Relaxed surfaces of MgSnN2 (Pna21)

Miller indices refer to the conventional cell with roughly a = 5.9 Å, b = 6.9 Å, c = 5.5 Å. A slab's termination, or an adsorbate's site, needn't be the most stable one. Unless it was free, the lattice is the bulk crystal's, which may come from another functional.

A (120) slab with H added as an adsorbate (1 H, 12 Mg, 24 N and 12 Sn atoms, net moment 1 μB), relaxed in r2SCAN with the first 24 atoms held:
49
Lattice="5.4773 0 0 0 13.6808 0 0 0 21.3186" pbc="T T F"
N 2.018 3.414 5.97
N 2.054 6.803 5.996
N 2.094 10.209 6.027
N 2.105 13.65 5.959
Mg 0.06 3.405 6.141
Mg 0.068 6.783 6.133
Sn 0.185 0.018 6.176
Sn 0.136 10.256 6.249
Mg 2.707 1.737 6.799
Sn 2.68 5.048 6.861
Sn 2.713 8.46 6.902
N 4.795 8.533 6.889
Mg 2.732 11.974 6.862
N 4.791 11.968 6.909
N 4.783 1.671 6.967
N 4.773 5.124 6.978
N 2.067 1.65 8.917
Sn 0.008 5.105 8.939
N 2.074 5.118 8.922
N 2.083 8.546 8.897
N 2.077 11.933 8.912
Sn -0.001 1.699 8.965
Mg 5.466 8.505 8.973
Mg 5.462 11.948 9.013
Sn 2.734 13.651 9.839
Mg 2.717 3.428 9.885
N 4.817 3.388 9.902
Mg 2.723 6.78 9.914
N 4.822 6.804 9.91
Sn 2.735 10.22 9.856
N 4.811 10.246 9.94
N 4.805 13.663 9.912
N 2.069 13.653 11.848
N 2.043 3.395 11.926
N 2.036 6.762 11.922
Sn 5.442 6.785 11.925
Sn 5.466 10.149 11.919
N 2.066 10.211 11.859
Mg 5.451 3.368 11.992
Mg 5.473 13.662 11.951
Sn 2.902 1.703 12.627
Mg 2.807 11.945 12.591
N 4.741 5.095 12.744
Mg 2.793 8.469 12.659
N 4.781 8.499 12.836
N 4.81 11.879 12.842
N 4.827 1.639 12.881
Sn 2.734 5.093 13.003
H 5.103 11.842 13.819

A (120) slab with H added as an adsorbate (1 H, 12 Mg, 24 N and 12 Sn atoms, net moment 1 μB), relaxed in r2SCAN with the first 24 atoms held:
49
Lattice="5.4773 0 0 0 13.6808 0 0 0 21.3186" pbc="T T F"
N 2.018 3.414 5.97
N 2.054 6.803 5.996
N 2.094 10.209 6.027
N 2.105 13.65 5.959
Mg 0.06 3.405 6.141
Mg 0.068 6.783 6.133
Sn 0.185 0.018 6.176
Sn 0.136 10.256 6.249
Mg 2.707 1.737 6.799
Sn 2.68 5.048 6.861
Sn 2.713 8.46 6.902
N 4.795 8.533 6.889
Mg 2.732 11.974 6.862
N 4.791 11.968 6.909
N 4.783 1.671 6.967
N 4.773 5.124 6.978
N 2.067 1.65 8.917
Sn 0.008 5.105 8.939
N 2.074 5.118 8.922
N 2.083 8.546 8.897
N 2.077 11.933 8.912
Sn -0.001 1.699 8.965
Mg 5.466 8.505 8.973
Mg 5.462 11.948 9.013
Mg 2.717 3.431 9.886
N 4.818 3.388 9.906
Mg 2.719 6.782 9.914
N 4.82 6.802 9.913
Sn 2.734 10.217 9.862
N 4.807 10.221 9.9
Sn 2.729 13.654 9.852
N 4.807 13.676 9.929
H 4.466 12.123 11.523
N 2.079 0.002 11.874
N 2.043 3.409 11.927
N 2.027 6.764 11.923
Sn 5.433 6.785 11.928
Sn 5.452 10.107 11.892
N 2.043 10.197 11.869
Mg 0.041 0.091 12.006
Mg 5.453 3.4 11.994
N 4.706 11.922 12.512
Sn 2.917 1.733 12.644
Mg 2.777 8.464 12.672
Mg 2.696 11.939 12.669
N 4.733 5.108 12.763
N 4.834 1.707 12.936
N 4.764 8.492 12.853
Sn 2.727 5.103 13.013

A (120) slab (12 Mg, 24 N and 12 Sn atoms), relaxed in r2SCAN with the first 24 atoms held:
48
Lattice="5.4773 0 0 0 13.6808 0 0 0 21.3186" pbc="T T F"
N 2.018 3.414 5.97
N 2.054 6.803 5.996
N 2.094 10.209 6.027
N 2.105 13.65 5.959
Mg 0.06 3.405 6.141
Mg 0.068 6.783 6.133
Sn 0.185 0.018 6.176
Sn 0.136 10.256 6.249
Mg 2.707 1.737 6.799
Sn 2.68 5.048 6.861
Sn 2.713 8.46 6.902
N 4.795 8.533 6.889
Mg 2.732 11.974 6.862
N 4.791 11.968 6.909
N 4.783 1.671 6.967
N 4.773 5.124 6.978
N 2.067 1.65 8.917
Sn 0.008 5.105 8.939
N 2.074 5.118 8.922
N 2.083 8.546 8.897
N 2.077 11.933 8.912
Sn -0.001 1.699 8.965
Mg 5.466 8.505 8.973
Mg 5.462 11.948 9.013
Mg 2.724 3.386 9.805
Mg 2.728 6.83 9.845
N 4.806 0.003 9.901
N 4.815 3.401 9.906
N 4.822 6.789 9.92
Sn 2.747 10.229 9.88
N 4.813 10.216 9.896
Sn 2.739 13.635 9.853
N 2.033 10.21 11.841
N 2.052 3.366 11.909
N 2.056 6.802 11.93
Sn 5.452 6.875 11.915
N 2.043 13.663 11.851
Mg 5.471 3.361 11.955
Sn 5.418 10.286 11.956
Mg 5.445 13.597 12.02
Sn 2.923 1.635 12.642
Sn 2.875 5.078 12.568
Mg 2.805 8.55 12.686
Mg 2.797 11.928 12.677
N 4.833 5.125 12.789
N 4.791 8.531 12.82
N 4.755 11.92 12.846
N 4.843 1.684 12.858

A (120) slab (12 Mg, 24 N and 12 Sn atoms), relaxed in HSE06+D4 with the first 24 atoms held:
48
Lattice="5.4773 0 0 0 13.6808 0 0 0 21.3186" pbc="T T F"
N 2.018 3.414 5.97
N 2.054 6.803 5.996
N 2.094 10.209 6.027
N 2.105 13.65 5.959
Mg 0.06 3.405 6.141
Mg 0.068 6.783 6.133
Sn 0.185 0.018 6.176
Sn 0.136 10.256 6.249
Mg 2.707 1.737 6.799
Sn 2.68 5.048 6.861
Sn 2.713 8.46 6.902
N 4.795 8.533 6.889
Mg 2.732 11.974 6.862
N 4.791 11.968 6.909
N 4.783 1.671 6.967
N 4.773 5.124 6.978
N 2.067 1.65 8.917
Sn 0.008 5.105 8.939
N 2.074 5.118 8.922
N 2.083 8.546 8.897
N 2.077 11.933 8.912
Sn -0.001 1.699 8.965
Mg 5.466 8.505 8.973
Mg 5.462 11.948 9.013
Mg 2.729 3.383 9.758
Mg 2.734 6.836 9.808
Sn 2.752 10.23 9.848
Sn 2.742 13.633 9.816
N 4.798 0.006 9.864
N 4.815 3.401 9.877
N 4.823 6.785 9.892
N 4.806 10.215 9.857
N 2.034 10.211 11.793
N 2.049 13.671 11.801
Mg 0.002 3.363 11.916
N 2.054 3.369 11.859
N 2.056 6.799 11.885
Sn 5.464 6.873 11.868
Sn 5.427 10.284 11.899
Mg 5.452 13.602 11.972
Sn 2.936 1.643 12.539
Sn 2.892 5.077 12.451
Mg 2.817 8.55 12.609
Mg 2.809 11.932 12.603
N 4.828 5.133 12.72
N 4.796 8.532 12.737
N 4.838 1.688 12.791
N 4.758 11.917 12.758

A (120) slab with H added as an adsorbate (1 H, 12 Mg, 24 N and 12 Sn atoms, net moment 1 μB), relaxed in HSE06+D4 with the first 24 atoms held:
49
Lattice="5.4773 0 0 0 13.6808 0 0 0 21.3186" pbc="T T F"
N 2.018 3.414 5.97
N 2.054 6.803 5.996
N 2.094 10.209 6.027
N 2.105 13.65 5.959
Mg 0.06 3.405 6.141
Mg 0.068 6.783 6.133
Sn 0.185 0.018 6.176
Sn 0.136 10.256 6.249
Mg 2.707 1.737 6.799
Sn 2.68 5.048 6.861
Sn 2.713 8.46 6.902
N 4.795 8.533 6.889
Mg 2.732 11.974 6.862
N 4.791 11.968 6.909
N 4.783 1.671 6.967
N 4.773 5.124 6.978
N 2.067 1.65 8.917
Sn 0.008 5.105 8.939
N 2.074 5.118 8.922
N 2.083 8.546 8.897
N 2.077 11.933 8.912
Sn -0.001 1.699 8.965
Mg 5.466 8.505 8.973
Mg 5.462 11.948 9.013
Mg 2.719 3.413 9.848
Sn 2.738 10.224 9.828
Sn 2.737 13.649 9.802
N 4.816 3.386 9.872
Mg 2.727 6.774 9.911
N 4.833 6.799 9.905
N 4.803 10.248 9.907
N 4.797 13.664 9.874
N 2.063 10.214 11.817
N 2.07 13.655 11.798
N 2.042 3.394 11.885
Mg 5.454 3.374 11.95
N 2.033 6.766 11.927
Sn 5.446 6.784 11.919
Sn 5.472 10.149 11.866
Mg 5.476 13.666 11.898
Sn 2.909 1.704 12.533
Mg 2.813 11.95 12.521
Mg 2.797 8.483 12.638
N 4.738 5.095 12.708
N 4.817 1.639 12.804
N 4.782 8.51 12.778
N 4.812 11.875 12.766
Sn 2.742 5.076 12.956
H 5.089 11.844 13.745
